Relaxed structures: P63/mmc Mg(10-11) on Fm-3m CaO(100)

5 cells of Mg(10-11) on 8 of CaO(100), with [1-10-1] along [01-3]; the film is strained by +2.7% and −3.5% in the plane and +0.3% along its normal. The learned potential PET-MAD placed the film on the substrate, for up to three pairs of terminations. DFT then relaxed up to 6 Å on each side of the interface, with the rest of the substrate held and the rest of the film rigid, and the same atoms of each slab alone.

The interface (Ca64Mg50O64), relaxed in r2SCAN+rVV10:
178
Lattice="3.3892 6.7783 0 -10.1675 6.7783 0 0 0 43.2" pbc="T T F"
Ca -1.694 1.692 7.027
Ca -5.083 5.081 7.027
Ca -1.694 5.081 7.027
Ca 1.696 5.081 7.027
Ca -8.472 8.47 7.027
Ca -5.083 8.47 7.027
Ca -1.694 8.47 7.027
Ca -5.083 11.859 7.027
O -3.39 3.386 7.058
O -0.001 3.386 7.058
O -6.779 6.775 7.058
O -3.39 6.775 7.058
O -0.001 6.775 7.058
O 3.389 6.775 7.058
O -6.779 10.165 7.058
O -3.39 10.165 7.058
Ca 0.001 -0.001 9.393
O -1.695 1.694 9.403
Ca -3.389 3.388 9.393
Ca 0.001 3.388 9.393
O -5.085 5.084 9.403
O -1.695 5.084 9.403
O 1.694 5.084 9.403
Ca -6.778 6.777 9.393
Ca -3.388 6.777 9.393
Ca 0.001 6.777 9.393
O -8.474 8.473 9.403
O -5.085 8.473 9.403
O -1.695 8.473 9.403
Ca -6.778 10.166 9.393
Ca -3.388 10.166 9.393
O -5.085 11.862 9.403
O 0 0 11.784
Ca -1.695 1.695 11.784
O -3.389 3.389 11.784
O 0 3.389 11.784
Ca -5.084 5.084 11.784
Ca -1.695 5.084 11.784
Ca 1.695 5.084 11.784
O -6.778 6.778 11.784
O -3.389 6.778 11.784
O 0 6.778 11.784
Ca -8.473 8.473 11.784
Ca -5.084 8.473 11.784
Ca -1.695 8.473 11.784
O -6.778 10.168 11.784
O -3.389 10.168 11.784
Ca -5.084 11.862 11.784
Ca 0 0 14.181
O -1.695 1.695 14.181
Ca -3.389 3.389 14.181
Ca 0 3.389 14.181
O -5.084 5.084 14.181
O -1.695 5.084 14.181
O 1.695 5.084 14.181
Ca -6.778 6.778 14.181
Ca -3.389 6.778 14.181
Ca 0 6.778 14.181
O -8.473 8.473 14.181
O -5.084 8.473 14.181
O -1.695 8.473 14.181
Ca -6.778 10.168 14.181
Ca -3.389 10.168 14.181
O -5.084 11.862 14.181
O 0 0 16.577
Ca -1.695 1.695 16.577
O -3.389 3.389 16.577
O 0 3.389 16.577
Ca -5.084 5.084 16.577
Ca -1.695 5.084 16.577
Ca 1.695 5.084 16.577
O -6.778 6.778 16.577
O -3.389 6.778 16.577
O 0 6.778 16.577
Ca -8.473 8.473 16.577
Ca -5.084 8.473 16.577
Ca -1.695 8.473 16.577
O -6.778 10.168 16.577
O -3.389 10.168 16.577
Ca -5.084 11.862 16.577
Ca 0 0 18.974
O -1.695 1.695 18.974
Ca -3.389 3.389 18.974
Ca 0 3.389 18.974
O -5.084 5.084 18.974
O -1.695 5.084 18.974
O 1.695 5.084 18.974
Ca -6.778 6.778 18.974
Ca -3.389 6.778 18.974
Ca 0 6.778 18.974
O -8.473 8.473 18.974
O -5.084 8.473 18.974
O -1.695 8.473 18.974
Ca -6.778 10.168 18.974
Ca -3.389 10.168 18.974
O -5.084 11.862 18.974
Ca -1.699 5.1 21.342
O -6.772 6.78 21.35
Ca -5.084 8.48 21.331
Ca -5.079 11.865 21.328
O -0.019 0.022 21.387
Ca -1.689 1.683 21.36
O -3.391 3.381 21.366
O -0.004 3.389 21.356
Ca -5.103 5.08 21.363
Ca 1.709 5.093 21.367
O -3.38 6.771 21.352
O 0.002 6.795 21.382
Ca -8.465 8.465 21.369
Ca -1.713 8.487 21.366
O -6.81 10.171 21.352
O -3.362 10.164 21.363
O -5.08 8.455 23.592
O -5.078 11.864 23.551
Ca -3.383 3.404 23.693
Ca -0.027 3.4 23.664
O -1.709 5.108 23.698
Ca -6.766 6.779 23.743
Ca -3.412 6.803 23.708
Ca -0.013 6.795 23.744
Ca -6.705 10.168 23.728
O -1.709 1.742 23.834
O -5.059 5.038 23.805
O 1.65 5.098 23.789
O -8.461 8.508 23.806
O -1.699 8.473 23.849
Ca -3.494 10.183 23.824
Ca -6.712 13.502 23.83
Mg -4.869 4.897 25.95
Mg 1.393 4.967 25.893
Mg -1.664 1.97 26
Mg -1.703 8.414 26.018
Mg -8.466 8.697 26
Mg -1.74 5.179 26.167
Mg -4.858 7.872 26.619
Mg -7.391 5.973 26.858
Mg -6.086 10.566 26.998
Mg -6.859 13.391 27.22
Mg 0.404 6.966 28.138
Mg -3.728 3.137 28.353
Mg -3.564 9.962 28.585
Mg 1.933 4.383 28.938
Mg -2.559 7.132 28.901
Mg -6.864 8.367 28.905
Mg -5.31 5.726 28.953
Mg 0.155 1.817 29.24
Mg -1.133 4.485 29.184
Mg -5.21 12.493 29.451
Mg -2.141 2.256 31.264
Mg -3.496 4.968 31.264
Mg 2.604 6.323 31.264
Mg -4.852 7.679 31.264
Mg -6.207 10.39 31.264
Mg 0.748 3.703 31.634
Mg -6.708 5.059 31.634
Mg -0.607 6.414 31.634
Mg -8.063 7.77 31.634
Mg -1.963 9.126 31.634
Mg -0.239 1.514 33.684
Mg -1.594 4.226 33.684
Mg -2.95 6.937 33.684
Mg -4.306 9.648 33.684
Mg -5.661 12.36 33.684
Mg -4.816 4.309 34.061
Mg 1.285 5.665 34.061
Mg -6.171 7.021 34.061
Mg -0.071 8.376 34.061
Mg -7.527 9.732 34.061
Mg 0.299 3.478 36.147
Mg -7.157 4.834 36.147
Mg -1.057 6.189 36.147
Mg -8.513 7.545 36.147
Mg -2.412 8.901 36.147
Mg -2.886 3.58 36.449
Mg -4.241 6.291 36.449
Mg 1.859 7.647 36.449
Mg -5.597 9.003 36.449
Mg -6.952 11.714 36.449

The strained slab of P63/mmc Mg(10-11) alone (Mg50), relaxed in r2SCAN+rVV10:
50
Lattice="3.3892 6.7783 0 -10.1675 6.7783 0 0 0 23.04" pbc="T T F"
Mg 0.149 5.114 6.43
Mg -7.307 6.47 6.43
Mg -1.206 7.825 6.43
Mg -8.662 9.181 6.43
Mg -2.562 10.537 6.43
Mg -1.669 2.5 6.728
Mg -3.025 5.211 6.728
Mg 3.076 6.567 6.728
Mg -4.381 7.922 6.728
Mg -5.736 10.634 6.728
Mg -4.015 3.025 8.83
Mg 2.085 4.38 8.83
Mg -5.371 5.736 8.83
Mg 0.73 7.092 8.83
Mg -6.726 8.447 8.83
Mg 0.219 1.748 9.213
Mg -1.137 4.46 9.213
Mg -8.593 5.815 9.213
Mg -2.492 7.171 9.213
Mg -3.848 9.882 9.213
Mg -2.133 2.266 11.337
Mg -3.489 4.977 11.337
Mg 2.612 6.333 11.337
Mg -4.845 7.688 11.337
Mg -6.2 10.4 11.337
Mg 0.755 3.713 11.707
Mg -6.701 5.068 11.707
Mg -0.6 6.424 11.707
Mg -8.056 7.78 11.707
Mg -1.956 9.135 11.707
Mg -0.231 1.524 13.757
Mg -1.587 4.235 13.757
Mg -2.943 6.946 13.757
Mg -4.298 9.658 13.757
Mg -5.654 12.369 13.757
Mg -4.809 4.319 14.134
Mg 1.292 5.675 14.134
Mg -6.164 7.03 14.134
Mg -0.064 8.386 14.134
Mg -7.52 9.742 14.134
Mg 0.306 3.487 16.219
Mg -7.15 4.843 16.219
Mg -1.05 6.199 16.219
Mg -8.506 7.554 16.219
Mg -2.405 8.91 16.219
Mg -2.878 3.59 16.521
Mg -4.234 6.301 16.521
Mg 1.867 7.657 16.521
Mg -5.59 9.012 16.521
Mg -6.945 11.724 16.521
